Relaxed structures: P63/mmc V2AlC(0001) on P63/mmc Zn(0001)

13 cells of V2AlC(0001) on 16 of Zn(0001), with [52-70] along [11-20]; the film is strained by +1.2% and +1.2% in the plane and −0.8% along its normal. The learned potential PET-MAD placed the film on the substrate, for up to three pairs of terminations. DFT then relaxed up to 6 Å on each side of the interface, with the rest of the substrate held and the rest of the film rigid, and the same atoms of each slab alone.

The interface (26 Al, 26 C, 52 V and 80 Zn atoms), relaxed in r2SCAN+rVV10:
184
Lattice="10.511 0 0 -5.2555 9.1028 0 0 0 35.84" pbc="T T F"
Zn 1.306 0.759 6.802
Zn 3.934 0.759 6.802
Zn 6.561 0.759 6.802
Zn 9.189 0.759 6.802
Zn -0.008 3.034 6.802
Zn 2.62 3.034 6.802
Zn 5.248 3.034 6.802
Zn 7.875 3.034 6.802
Zn -1.322 5.31 6.802
Zn 1.306 5.31 6.802
Zn 3.934 5.31 6.802
Zn 6.562 5.31 6.802
Zn -2.636 7.586 6.802
Zn -0.008 7.586 6.802
Zn 2.62 7.586 6.802
Zn 5.248 7.586 6.802
Zn -0.005 1.516 9.179
Zn 2.623 1.516 9.179
Zn 5.25 1.516 9.179
Zn 7.878 1.516 9.179
Zn -1.319 3.792 9.179
Zn 1.309 3.792 9.179
Zn 3.937 3.792 9.179
Zn 6.564 3.792 9.179
Zn -2.633 6.068 9.179
Zn -0.005 6.068 9.179
Zn 2.623 6.068 9.179
Zn 5.25 6.068 9.179
Zn -3.947 8.344 9.179
Zn -1.319 8.344 9.179
Zn 1.309 8.344 9.179
Zn 3.937 8.344 9.179
Zn 1.314 0.759 11.476
Zn 3.942 0.759 11.476
Zn 6.569 0.759 11.476
Zn 9.197 0.759 11.476
Zn 0 3.034 11.476
Zn 2.628 3.034 11.476
Zn 5.255 3.034 11.476
Zn 7.883 3.034 11.476
Zn -1.314 5.31 11.476
Zn 1.314 5.31 11.476
Zn 3.942 5.31 11.476
Zn 6.569 5.31 11.476
Zn -2.628 7.586 11.476
Zn 0 7.586 11.476
Zn 2.628 7.586 11.476
Zn 5.256 7.586 11.476
Zn 7.86 1.453 13.72
Zn 3.896 3.845 13.729
Zn 6.568 3.797 13.706
Zn -2.559 6.088 13.727
Zn 0.007 6.074 13.722
Zn 2.622 6.078 13.727
Zn 1.311 8.343 13.724
Zn -0.037 1.445 13.81
Zn 2.583 1.574 13.813
Zn 5.231 1.594 13.781
Zn -1.371 3.73 13.774
Zn 1.22 3.802 13.828
Zn 5.331 6.057 13.771
Zn -3.869 8.348 13.816
Zn 3.967 8.267 13.82
Zn -1.258 8.417 13.825
Zn 6.152 0.62 16.032
Zn 7.503 2.625 15.97
Zn 5.091 3.568 15.984
Zn -0.984 5.013 16.026
Zn 7.126 5.188 15.985
Zn 4.023 5.727 16.029
Zn 9.147 0.492 16.09
Zn 1.31 0.747 16.139
Zn 3.82 1.172 16.123
Zn -0.292 2.718 16.116
Zn 2.423 3.206 16.096
Zn 1.48 5.382 16.076
Zn -0.011 7.394 16.084
Zn 5.677 7.465 16.119
Zn -2.369 7.672 16.091
Zn 2.481 7.686 16.071
V 7.43 0.515 18.224
V 5.393 2.511 18.205
V 8.255 3.39 18.206
V 0.539 4.028 18.227
V 3.312 4.664 18.225
V 6.062 5.431 18.207
V -1.544 6.159 18.223
V 4.116 7.528 18.226
V -0.71 8.881 18.23
V -0.264 1.229 18.282
V 2.518 1.871 18.281
V 1.317 6.814 18.276
V -3.569 8.237 18.282
C 6.567 3.777 19.247
C 5.78 0.942 19.328
C 8.6 1.718 19.302
C 3.764 3.046 19.301
C -1.097 4.518 19.324
C 1.722 5.181 19.346
C 4.503 5.875 19.327
C -3.177 6.571 19.303
C -0.308 7.275 19.346
C 2.521 7.987 19.345
C 2.934 0.26 19.354
C 0.917 2.394 19.356
C 5.334 8.684 19.352
V 8.98 0.061 20.447
V 4.156 1.434 20.445
V 6.977 2.164 20.421
V -0.713 2.87 20.445
V 2.135 3.548 20.449
V 4.955 4.228 20.421
V -2.756 4.947 20.42
V 0.089 5.646 20.444
V 2.928 6.344 20.446
V 5.733 7.038 20.446
V -1.937 7.73 20.45
V 0.905 8.451 20.446
V 1.308 0.745 20.476
Al 7.374 0.511 22.586
Al -0.307 1.211 22.586
Al 2.523 1.911 22.586
Al 5.353 2.612 22.586
Al 8.183 3.312 22.586
Al 0.502 4.012 22.586
Al 3.332 4.712 22.586
Al 6.161 5.413 22.586
Al -1.52 6.113 22.586
Al 1.31 6.813 22.586
Al 4.14 7.513 22.586
Al -3.541 8.213 22.586
Al -0.711 8.914 22.586
V 8.99 0.044 24.724
V 1.309 0.745 24.724
V 4.139 1.445 24.724
V 6.968 2.145 24.724
V -0.713 2.845 24.724
V 2.117 3.546 24.724
V 4.947 4.246 24.724
V -2.734 4.946 24.724
V 0.096 5.646 24.724
V 2.926 6.346 24.724
V 5.756 7.047 24.724
V -1.926 7.747 24.724
V 0.904 8.447 24.724
C 2.925 0.278 25.839
C 5.755 0.978 25.839
C 8.585 1.679 25.839
C 0.904 2.379 25.839
C 3.734 3.079 25.839
C 6.564 3.779 25.839
C -1.118 4.479 25.839
C 1.712 5.18 25.839
C 4.542 5.88 25.839
C -3.139 6.58 25.839
C -0.309 7.28 25.839
C 2.521 7.981 25.839
C 5.351 8.681 25.839
V 7.375 0.512 26.949
V -0.307 1.212 26.949
V 2.523 1.912 26.949
V 5.353 2.612 26.949
V 8.183 3.313 26.949
V 0.502 4.013 26.949
V 3.332 4.713 26.949
V 6.162 5.413 26.949
V -1.519 6.114 26.949
V 1.31 6.814 26.949
V 4.14 7.514 26.949
V -3.541 8.214 26.949
V -0.711 8.914 26.949
Al 8.991 0.05 29.143
Al 1.31 0.75 29.143
Al 4.14 1.45 29.143
Al 6.97 2.151 29.143
Al -0.711 2.851 29.143
Al 2.119 3.551 29.143
Al 4.949 4.251 29.143
Al -2.733 4.951 29.143
Al 0.097 5.652 29.143
Al 2.927 6.352 29.143
Al 5.757 7.052 29.143
Al -1.924 7.752 29.143
Al 0.906 8.453 29.143

The strained slab of P63/mmc V2AlC(0001) alone (26 Al, 26 C and 52 V atoms), relaxed in r2SCAN+rVV10:
104
Lattice="10.511 0 0 -5.2555 9.1028 0 0 0 24" pbc="T T F"
V 7.377 0.508 6.559
V -0.305 1.208 6.559
V 2.525 1.908 6.559
V 5.355 2.608 6.559
V 8.185 3.309 6.559
V 0.504 4.009 6.559
V 3.334 4.709 6.559
V 6.164 5.409 6.559
V -1.517 6.11 6.559
V 1.312 6.81 6.559
V 4.142 7.51 6.559
V -3.539 8.21 6.559
V -0.709 8.91 6.559
C 2.925 0.277 7.579
C 5.755 0.977 7.579
C 8.585 1.677 7.579
C 0.904 2.377 7.579
C 3.733 3.077 7.579
C 6.563 3.778 7.579
C -1.118 4.478 7.579
C 1.712 5.178 7.579
C 4.542 5.878 7.579
C -3.139 6.579 7.579
C -0.309 7.279 7.579
C 2.521 7.979 7.579
C 5.351 8.679 7.579
V 8.984 0.046 8.718
V 1.303 0.746 8.718
V 4.133 1.446 8.718
V 6.963 2.147 8.718
V -0.718 2.847 8.718
V 2.111 3.547 8.718
V 4.941 4.247 8.718
V -2.74 4.948 8.718
V 0.09 5.648 8.718
V 2.92 6.348 8.718
V 5.75 7.048 8.718
V -1.931 7.748 8.718
V 0.899 8.448 8.718
Al 7.373 0.511 10.872
Al -0.308 1.211 10.872
Al 2.522 1.911 10.872
Al 5.352 2.611 10.872
Al 8.181 3.312 10.872
Al 0.5 4.012 10.872
Al 3.33 4.712 10.872
Al 6.16 5.412 10.872
Al -1.521 6.112 10.872
Al 1.309 6.813 10.872
Al 4.139 7.513 10.872
Al -3.542 8.213 10.872
Al -0.712 8.913 10.872
V 8.989 0.044 13.01
V 1.307 0.744 13.01
V 4.137 1.445 13.01
V 6.967 2.145 13.01
V -0.714 2.845 13.01
V 2.116 3.545 13.01
V 4.946 4.245 13.01
V -2.735 4.946 13.01
V 0.095 5.646 13.01
V 2.925 6.346 13.01
V 5.754 7.046 13.01
V -1.927 7.747 13.01
V 0.903 8.447 13.01
C 2.924 0.278 14.126
C 5.754 0.978 14.126
C 8.584 1.679 14.126
C 0.903 2.379 14.126
C 3.732 3.079 14.126
C 6.562 3.779 14.126
C -1.119 4.479 14.126
C 1.711 5.179 14.126
C 4.541 5.88 14.126
C -3.14 6.58 14.126
C -0.31 7.28 14.126
C 2.52 7.98 14.126
C 5.35 8.681 14.126
V 7.373 0.512 15.236
V -0.308 1.212 15.236
V 2.522 1.912 15.236
V 5.352 2.612 15.236
V 8.182 3.312 15.236
V 0.501 4.013 15.236
V 3.331 4.713 15.236
V 6.16 5.413 15.236
V -1.521 6.113 15.236
V 1.309 6.814 15.236
V 4.139 7.514 15.236
V -3.542 8.214 15.236
V -0.712 8.914 15.236
Al 8.99 0.05 17.43
Al 1.309 0.75 17.43
Al 4.139 1.45 17.43
Al 6.969 2.15 17.43
Al -0.712 2.851 17.43
Al 2.118 3.551 17.43
Al 4.947 4.251 17.43
Al -2.734 4.951 17.43
Al 0.096 5.651 17.43
Al 2.926 6.352 17.43
Al 5.756 7.052 17.43
Al -1.925 7.752 17.43
Al 0.905 8.452 17.43
